Relaxed structures: Pnma PtGe(101) on F-43m BAs(110)

3 cells of PtGe(101) on 6 of BAs(110), with [1-1-1] along [001]; the film is strained by +4.3% and −0.4% in the plane and −1.2% along its normal. The learned potential PET-MAD placed the film on the substrate, for up to three pairs of terminations. DFT then relaxed up to 6 Å on each side of the interface, with the rest of the substrate held and the rest of the film rigid, and the same atoms of each slab alone.

The interface (84 As, 84 B, 36 Ge and 36 Pt atoms), relaxed in r2SCAN+rVV10:
240
Lattice="0 9.5609 0 -10.1409 -4.7805 0 0 0 50.4" pbc="T T F"
As -6.764 1.116 7.632
As -3.384 1.116 7.632
As -0.003 1.116 7.632
As -6.764 5.897 7.632
As -3.384 5.897 7.632
As -0.003 5.897 7.632
B -8.454 -2.662 8.159
B -8.454 2.119 8.159
B -5.073 2.119 8.159
B -1.693 2.119 8.159
B -5.073 6.899 8.159
B -1.693 6.899 8.159
As -8.451 -1.169 9.473
As -5.071 -1.169 9.473
B -6.762 -0.005 9.458
B -3.381 -0.005 9.458
As -8.451 3.611 9.473
As -5.071 3.611 9.473
As -1.69 3.611 9.473
B -6.762 4.776 9.458
B -3.381 4.776 9.458
B -0.001 4.776 9.458
As -1.69 8.392 9.473
B -0.001 9.556 9.458
As -10.138 -3.592 11.159
B -8.448 -2.397 11.176
As -10.138 1.188 11.159
As -6.758 1.188 11.159
As -3.378 1.188 11.159
B -8.448 2.383 11.176
B -5.068 2.383 11.176
B -1.688 2.383 11.176
As -6.758 5.969 11.159
As -3.378 5.969 11.159
B -5.068 7.164 11.176
B -1.688 7.164 11.176
As -8.451 -1.195 12.851
As -5.07 -1.195 12.851
B -6.761 0 12.851
B -3.38 0 12.851
B 0 0 12.851
As -8.451 3.585 12.851
As -5.07 3.585 12.851
As -1.69 3.585 12.851
B -6.761 4.781 12.851
B -3.38 4.78 12.851
B 0 4.78 12.851
As -1.69 8.366 12.851
B -8.451 -2.39 14.542
B -5.07 -2.39 14.542
As -6.761 1.195 14.542
As -3.38 1.195 14.542
As 0 1.195 14.542
B -8.451 2.39 14.542
B -5.07 2.39 14.542
B -1.69 2.39 14.542
As -6.761 5.976 14.542
As -3.38 5.976 14.542
As 0 5.976 14.542
B -1.69 7.171 14.542
As -8.451 -1.195 16.232
As -5.07 -1.195 16.232
B -6.761 0 16.232
B -3.38 0 16.232
B 0 0 16.232
As -8.451 3.585 16.232
As -5.07 3.585 16.232
As -1.69 3.585 16.232
B -6.761 4.781 16.232
B -3.38 4.78 16.232
B 0 4.78 16.232
As -1.69 8.366 16.232
B -8.451 -2.39 17.922
B -5.07 -2.39 17.922
As -6.761 1.195 17.922
As -3.38 1.195 17.922
As 0 1.195 17.922
B -8.451 2.39 17.922
B -5.07 2.39 17.922
B -1.69 2.39 17.922
As -6.761 5.976 17.922
As -3.38 5.976 17.922
As 0 5.976 17.922
B -1.69 7.171 17.922
As -8.451 -1.195 19.612
As -5.07 -1.195 19.612
B -6.761 0 19.612
B -3.38 0 19.612
B 0 0 19.612
As -8.451 3.585 19.612
As -5.07 3.585 19.612
As -1.69 3.585 19.612
B -6.761 4.781 19.612
B -3.38 4.78 19.612
B 0 4.78 19.612
As -1.69 8.366 19.612
B -8.451 -2.39 21.302
B -5.07 -2.39 21.302
As -6.761 1.195 21.302
As -3.38 1.195 21.302
As 0 1.195 21.302
B -8.451 2.39 21.302
B -5.07 2.39 21.302
B -1.69 2.39 21.302
As -6.761 5.976 21.302
As -3.38 5.976 21.302
As 0 5.976 21.302
B -1.69 7.171 21.302
As -8.451 -1.195 22.992
As -5.07 -1.195 22.992
B -6.761 0 22.992
B -3.38 0 22.992
B 0 0 22.992
As -8.451 3.585 22.992
As -5.07 3.585 22.992
As -1.69 3.585 22.992
B -6.761 4.781 22.992
B -3.38 4.78 22.992
B 0 4.78 22.992
As -1.69 8.366 22.992
B -8.451 -2.39 24.682
B -5.07 -2.39 24.682
As -6.761 1.195 24.682
As -3.38 1.195 24.682
As 0 1.195 24.682
B -8.451 2.39 24.682
B -5.07 2.39 24.682
B -1.69 2.39 24.682
As -6.761 5.976 24.682
As -3.38 5.976 24.682
As 0 5.976 24.682
B -1.69 7.171 24.682
B -6.767 4.753 26.337
As -8.453 -1.172 26.363
As -5.065 -1.189 26.359
B -6.764 0.016 26.398
B -3.386 0.009 26.374
As -8.459 3.571 26.368
As -5.077 3.583 26.39
As -1.684 3.592 26.357
B -3.367 4.769 26.354
B -0.002 4.801 26.389
As -1.689 8.365 26.39
B -0.001 9.541 26.354
B -8.453 -2.408 27.988
As -3.406 1.235 28.046
As -0.009 1.207 28.006
B -1.694 2.381 28.012
As -3.326 5.944 28.036
As -6.76 5.972 27.972
B -5.042 7.09 27.982
As -10.135 1.193 28.129
As -6.783 1.204 28.135
B -8.467 2.407 28.085
B -5.109 2.419 28.125
B -1.683 7.189 28.115
As -5.066 -1.253 29.596
As -8.427 -1.34 29.747
B -3.479 0.039 29.702
As -8.487 3.727 29.729
B -3.339 4.703 29.692
B -6.788 4.907 29.713
B -6.759 -0.098 29.774
B -0.058 0.171 29.804
As -1.622 3.417 29.773
As -5.104 3.691 29.833
B -0.001 4.664 29.767
As -1.723 8.463 29.808
Ge -7.111 -3.122 31.228
Pt -0.162 1.713 31.324
Ge -3.428 5.882 31.339
Ge -4.416 0.996 31.379
Ge -8.362 2.304 31.75
Ge -0.077 5.454 31.683
Pt -6.733 0.464 31.806
Pt -5.054 -1.948 31.938
Pt -1.682 7.342 32.036
Pt -4.479 3.246 32.238
Ge -1.702 0.26 32.439
Pt -8.174 4.681 32.608
Pt -0.204 3.938 33.681
Ge -9.518 -3.19 33.837
Pt -7.066 -2.507 33.791
Pt -3.667 0.921 33.766
Ge -2.598 3.272 33.803
Ge -6.018 4.638 33.818
Pt -3.719 5.631 33.783
Pt -7.008 2.353 33.906
Pt -0.276 8.665 34.071
Ge -7.963 -0.076 34.294
Ge -4.662 -1.462 34.41
Ge -1.272 6.355 34.413
Ge -2.181 -0.254 35.456
Ge -5.471 1.281 35.451
Ge -8.793 2.787 35.485
Ge -7.47 -3.387 36.124
Ge -0.672 3.032 36.087
Ge -4.053 4.602 36.127
Pt -6.436 -1.062 36.209
Pt -9.817 0.54 36.228
Pt -3.127 6.963 36.208
Pt -9.893 -4.123 36.29
Pt -3.059 2.204 36.253
Pt -6.46 3.791 36.279
Pt -8.882 -1.936 37.823
Pt -2.122 4.438 37.823
Pt -5.502 6.032 37.823
Pt -2.135 -0.381 37.897
Pt -5.515 1.213 37.897
Pt -8.895 2.806 37.897
Ge -4.522 -1.177 37.965
Ge -7.903 0.417 37.965
Ge -1.142 6.791 37.965
Ge -9.882 -4.307 38.708
Ge -3.122 2.067 38.708
Ge -6.502 3.661 38.708
Ge -7.317 -2.98 39.556
Ge -0.557 3.394 39.556
Ge -3.937 4.987 39.556
Pt -4.95 -2.203 40.278
Pt -8.331 -0.609 40.278
Ge -5.908 0.282 40.343
Pt -1.522 1.084 40.345
Ge -9.288 1.876 40.343
Pt -4.902 2.678 40.345
Pt -8.283 4.271 40.345
Pt -1.57 5.765 40.278
Ge -2.527 8.25 40.343
Pt -3.945 0.111 41.787
Pt -7.326 1.705 41.787
Pt -0.565 8.079 41.787
Pt -7.351 -3.026 41.99
Pt -0.59 3.348 41.99
Pt -3.97 4.942 41.99
Ge -9.758 -3.919 42.176
Ge -2.997 2.455 42.176
Ge -6.377 4.049 42.176
Ge -4.932 -2.257 42.764
Ge -8.312 -0.664 42.764
Ge -1.552 5.71 42.764

The strained slab of Pnma PtGe(101) alone (36 Ge and 36 Pt atoms), relaxed in r2SCAN+rVV10:
72
Lattice="0 9.5609 0 -10.1409 -4.7805 0 0 0 25.6" pbc="T T F"
Ge -7.01 -2.615 7.14
Ge -9.975 0.045 7.111
Ge -3.849 5.641 7.161
Ge -2.438 -0.817 7.64
Ge -5.581 1.029 7.693
Ge -9.086 2.618 7.737
Pt -4.849 -1.493 7.942
Pt -7.676 -0.279 7.857
Pt -1.494 6.448 7.93
Pt -4.72 3.33 8.091
Pt -8.056 4.847 8.106
Pt -1.403 1.336 8.244
Pt -7.149 2.27 9.482
Ge -2.725 3.063 9.465
Pt -0.347 3.836 9.466
Ge -9.493 -3.294 9.56
Pt -3.784 0.709 9.58
Ge -6.128 4.661 9.629
Pt -0.276 8.632 9.602
Pt -7.073 -2.486 9.7
Pt -3.733 5.56 9.661
Ge -8.101 -0.044 10.271
Ge -1.311 6.303 10.345
Ge -4.699 -1.605 10.373
Ge -2.132 -0.317 11.187
Ge -5.572 1.29 11.189
Ge -8.891 2.81 11.201
Ge -0.765 2.95 11.876
Ge -4.134 4.528 11.934
Pt -9.935 -4.203 12.026
Ge -7.525 -3.442 11.955
Pt -6.536 -1.052 12.045
Pt -9.885 0.462 12.025
Pt -3.16 2.149 12.002
Pt -6.545 3.71 12.028
Pt -3.117 6.888 12.062
Pt -8.941 -1.964 13.595
Pt -2.18 4.41 13.595
Pt -5.56 6.004 13.595
Ge -4.581 -1.205 13.737
Pt -2.193 -0.409 13.669
Ge -7.961 0.389 13.737
Pt -5.573 1.185 13.669
Pt -8.953 2.778 13.669
Ge -1.2 6.763 13.737
Ge -9.941 -4.335 14.48
Ge -3.18 2.039 14.48
Ge -6.56 3.633 14.48
Ge -7.376 -3.009 15.328
Ge -0.615 3.366 15.328
Ge -3.995 4.959 15.328
Pt -5.009 -2.231 16.051
Pt -8.389 -0.637 16.051
Ge -5.966 0.254 16.115
Pt -1.58 1.056 16.118
Ge -9.346 1.848 16.115
Pt -4.96 2.65 16.118
Pt -8.341 4.243 16.118
Pt -1.628 5.737 16.051
Ge -2.586 8.222 16.115
Pt -4.004 0.083 17.559
Pt -7.384 1.676 17.559
Pt -0.623 8.05 17.559
Pt -7.409 -3.054 17.762
Pt -0.648 3.32 17.762
Pt -4.029 4.913 17.762
Ge -9.816 -3.947 17.949
Ge -3.055 2.427 17.949
Ge -6.436 4.021 17.949
Ge -4.99 -2.285 18.536
Ge -8.371 -0.692 18.536
Ge -1.61 5.682 18.536

The interface (84 As, 84 B, 36 Ge and 36 Pt atoms), relaxed in r2SCAN+rVV10:
240
Lattice="0 9.5609 0 -10.1409 -4.7805 0 0 0 48" pbc="T T F"
As -6.764 1.116 6.635
As -3.384 1.116 6.635
As -0.003 1.116 6.635
As -6.764 5.897 6.635
As -3.384 5.897 6.635
As -0.003 5.897 6.635
B -8.454 -2.662 7.162
B -8.454 2.119 7.162
B -5.073 2.119 7.162
B -1.693 2.119 7.162
B -5.073 6.899 7.162
B -1.693 6.899 7.162
As -8.451 -1.169 8.477
As -5.071 -1.169 8.477
B -6.762 -0.005 8.461
B -3.381 -0.005 8.461
As -8.451 3.611 8.477
As -5.071 3.611 8.477
As -1.69 3.611 8.477
B -6.762 4.776 8.461
B -3.381 4.776 8.461
B -0.001 4.776 8.461
As -1.69 8.392 8.477
B -0.001 9.556 8.461
As -10.138 -3.592 10.163
B -8.448 -2.397 10.18
As -10.138 1.188 10.163
As -6.758 1.188 10.163
As -3.378 1.188 10.163
B -8.448 2.383 10.18
B -5.068 2.383 10.18
B -1.688 2.383 10.18
As -6.758 5.969 10.163
As -3.378 5.969 10.163
B -5.068 7.164 10.18
B -1.688 7.164 10.18
As -8.451 -1.195 11.855
As -5.07 -1.195 11.855
B -6.761 0 11.855
B -3.38 0 11.855
B 0 0 11.855
As -8.451 3.585 11.855
As -5.07 3.585 11.855
As -1.69 3.585 11.855
B -6.761 4.781 11.855
B -3.38 4.78 11.855
B 0 4.78 11.855
As -1.69 8.366 11.855
B -8.451 -2.39 13.545
B -5.07 -2.39 13.545
As -6.761 1.195 13.545
As -3.38 1.195 13.545
As 0 1.195 13.545
B -8.451 2.39 13.545
B -5.07 2.39 13.545
B -1.69 2.39 13.545
As -6.761 5.976 13.545
As -3.38 5.976 13.545
As 0 5.976 13.545
B -1.69 7.171 13.545
As -8.451 -1.195 15.235
As -5.07 -1.195 15.235
B -6.761 0 15.235
B -3.38 0 15.235
B 0 0 15.235
As -8.451 3.585 15.235
As -5.07 3.585 15.235
As -1.69 3.585 15.235
B -6.761 4.781 15.235
B -3.38 4.78 15.235
B 0 4.78 15.235
As -1.69 8.366 15.235
B -8.451 -2.39 16.925
B -5.07 -2.39 16.925
As -6.761 1.195 16.925
As -3.38 1.195 16.925
As 0 1.195 16.925
B -8.451 2.39 16.925
B -5.07 2.39 16.925
B -1.69 2.39 16.925
As -6.761 5.976 16.925
As -3.38 5.976 16.925
As 0 5.976 16.925
B -1.69 7.171 16.925
As -8.451 -1.195 18.616
As -5.07 -1.195 18.616
B -6.761 0 18.616
B -3.38 0 18.616
B 0 0 18.616
As -8.451 3.585 18.616
As -5.07 3.585 18.616
As -1.69 3.585 18.616
B -6.761 4.781 18.616
B -3.38 4.78 18.616
B 0 4.78 18.616
As -1.69 8.366 18.616
B -8.451 -2.39 20.306
B -5.07 -2.39 20.306
As -6.761 1.195 20.306
As -3.38 1.195 20.306
As 0 1.195 20.306
B -8.451 2.39 20.306
B -5.07 2.39 20.306
B -1.69 2.39 20.306
As -6.761 5.976 20.306
As -3.38 5.976 20.306
As 0 5.976 20.306
B -1.69 7.171 20.306
As -8.451 -1.195 21.996
As -5.07 -1.195 21.996
B -6.761 0 21.996
B -3.38 0 21.996
B 0 0 21.996
As -8.451 3.585 21.996
As -5.07 3.585 21.996
As -1.69 3.585 21.996
B -6.761 4.781 21.996
B -3.38 4.78 21.996
B 0 4.78 21.996
As -1.69 8.366 21.996
B -8.451 -2.39 23.686
B -5.07 -2.39 23.686
As -6.761 1.195 23.686
As -3.38 1.195 23.686
As 0 1.195 23.686
B -8.451 2.39 23.686
B -5.07 2.39 23.686
B -1.69 2.39 23.686
As -6.761 5.976 23.686
As -3.38 5.976 23.686
As 0 5.976 23.686
B -1.69 7.171 23.686
As -5.06 -1.179 25.346
B -6.767 4.757 25.341
As -8.448 -1.175 25.352
B -10.135 -0.004 25.384
B -6.748 0.006 25.377
B -3.386 0.018 25.4
B 0.001 0.005 25.397
As -8.448 3.581 25.365
As -5.075 3.579 25.387
As -1.69 3.569 25.382
B -3.373 4.754 25.366
As -1.686 8.376 25.375
B -5.064 7.113 26.932
B -8.455 -2.38 26.989
B -8.387 2.375 27.046
As -6.767 6.002 26.953
As -3.379 5.958 27.028
B -1.675 7.095 27.027
As -10.128 -3.547 27.098
As -10.086 1.208 27.079
As -6.74 1.164 27.103
As -3.436 1.203 27.14
B -5.108 2.409 27.12
B -1.706 2.365 27.097
As -1.688 8.451 28.532
As -1.728 3.71 28.643
B -10.083 4.677 28.631
As -5.151 -1.454 28.676
As -8.4 -1.326 28.74
B -6.738 -0.17 28.695
As -8.309 3.659 28.651
B -3.538 -0.089 28.822
B -10.084 0 28.762
As -5.105 3.763 28.758
B -3.396 4.862 28.778
B -6.756 5.042 28.754
Pt -6.898 -2.956 30.282
Ge -6.341 0.507 30.617
Ge -9.866 1.308 30.573
Pt -3.792 0.833 30.737
Pt -0.451 3.537 30.695
Pt -3.704 5.729 30.704
Pt -0.395 8.604 30.695
Pt -7.799 2.524 30.845
Ge -2.868 7.997 30.87
Ge -1.417 1.365 31.241
Ge -4.992 3.056 31.216
Ge -8.219 4.914 31.492
Ge -2.294 4.393 32.161
Ge -8.901 -1.879 32.3
Ge -5.596 6.07 32.266
Pt -6.637 -1.046 32.851
Ge -4.309 -0.119 33.047
Ge -7.731 1.334 33.037
Ge -0.9 7.698 33.012
Pt -3.273 2.18 33.129
Pt -6.597 3.736 33.114
Pt -0.013 5.276 33.092
Pt -10.063 -4.254 33.167
Pt -3.388 7.079 33.199
Pt -9.088 -1.933 34.741
Pt -2.312 -0.304 34.725
Pt -5.767 1.217 34.704
Pt -9.097 2.846 34.733
Pt -2.366 4.422 34.687
Pt -5.774 6.057 34.713
Ge -1.352 2.036 34.804
Ge -4.73 3.592 34.826
Ge -8.121 5.192 34.84
Ge -6.719 -1.14 35.558
Ge -10.099 0.454 35.558
Ge -3.338 6.828 35.558
Ge -4.151 0.217 36.362
Ge -7.531 1.81 36.362
Ge -0.77 8.184 36.362
Ge -9.525 -2.912 37.137
Ge -2.765 3.462 37.137
Ge -6.145 5.056 37.137
Pt -5.152 -2.191 37.212
Pt -8.532 -0.597 37.212
Pt -1.773 1.06 37.203
Pt -5.153 2.653 37.203
Pt -8.534 4.247 37.203
Pt -1.771 5.777 37.212
Pt -7.592 -3.041 38.839
Pt -4.154 0.062 38.781
Pt -7.534 1.655 38.781
Pt -0.831 3.333 38.839
Pt -4.212 4.927 38.839
Pt -0.774 8.029 38.781
Ge -6.546 -0.669 38.927
Ge -9.927 0.925 38.927
Ge -3.166 7.299 38.927
Ge -1.813 1.085 39.691
Ge -5.193 2.678 39.691
Ge -8.573 4.271 39.691
Ge -9.383 -2.4 40.751
Ge -2.622 3.974 40.751
Ge -6.002 5.568 40.751
Pt -6.966 -1.443 41.16
Pt -0.244 0.047 41.151
Pt -3.625 1.641 41.151
Pt -7.005 3.234 41.151
Pt -0.206 4.931 41.16
Pt -3.586 6.524 41.16
Ge -4.565 -0.732 41.375
Ge -7.945 0.861 41.375
Ge -1.184 7.235 41.375

The strained slab of Pnma PtGe(101) alone (36 Ge and 36 Pt atoms), relaxed in r2SCAN+rVV10:
72
Lattice="0 9.5609 0 -10.1409 -4.7805 0 0 0 24" pbc="T T F"
Ge -6.17 -0.284 6.586
Ge -9.55 1.31 6.586
Ge -2.79 7.684 6.586
Pt -3.776 0.375 6.744
Pt -7.157 1.969 6.744
Pt -0.396 8.342 6.744
Pt -7.179 -2.599 6.845
Pt -0.419 3.775 6.845
Pt -3.799 5.368 6.845
Ge -1.449 1.449 7.269
Ge -4.829 3.043 7.269
Ge -8.209 4.636 7.269
Ge -9.011 -2.099 8.288
Ge -2.25 4.274 8.288
Ge -5.63 5.868 8.288
Ge -4.287 -0.292 9.012
Ge -7.667 1.301 9.012
Ge -0.906 7.675 9.012
Pt -10.068 -4.336 9.137
Pt -3.307 2.038 9.137
Pt -6.687 3.632 9.137
Pt -6.679 -0.994 9.193
Pt -10.059 0.6 9.193
Pt -3.298 6.974 9.193
Pt -9.037 -1.989 10.756
Pt -2.305 -0.358 10.768
Pt -5.685 1.235 10.768
Ge -1.298 1.966 10.816
Pt -9.065 2.829 10.768
Ge -4.678 3.559 10.816
Pt -2.277 4.385 10.756
Ge -8.058 5.153 10.816
Pt -5.657 5.979 10.756
Ge -6.681 -1.183 11.598
Ge -10.062 0.41 11.598
Ge -3.301 6.784 11.598
Ge -4.113 0.173 12.401
Ge -7.493 1.767 12.401
Ge -0.733 8.141 12.401
Ge -9.488 -2.955 13.176
Pt -1.736 1.016 13.242
Pt -5.116 2.61 13.242
Ge -2.727 3.419 13.176
Pt -8.496 4.203 13.242
Ge -6.108 5.012 13.176
Pt -5.114 -2.234 13.251
Pt -8.495 -0.641 13.251
Pt -1.734 5.734 13.251
Pt -4.117 0.018 14.82
Pt -7.497 1.612 14.82
Pt -0.737 7.986 14.82
Pt -7.555 -3.084 14.878
Pt -0.794 3.29 14.878
Pt -4.174 4.883 14.878
Ge -6.509 -0.712 14.966
Ge -9.889 0.881 14.966
Ge -3.129 7.255 14.966
Ge -1.775 1.041 15.73
Ge -5.156 2.635 15.73
Ge -8.536 4.228 15.73
Ge -9.345 -2.443 16.79
Ge -2.585 3.931 16.79
Ge -5.965 5.524 16.79
Pt -6.929 -1.487 17.199
Pt -0.207 0.004 17.19
Pt -3.587 1.597 17.19
Pt -6.968 3.191 17.19
Pt -0.168 4.887 17.199
Pt -3.549 6.481 17.199
Ge -4.527 -0.776 17.414
Ge -7.907 0.817 17.414
Ge -1.147 7.191 17.414
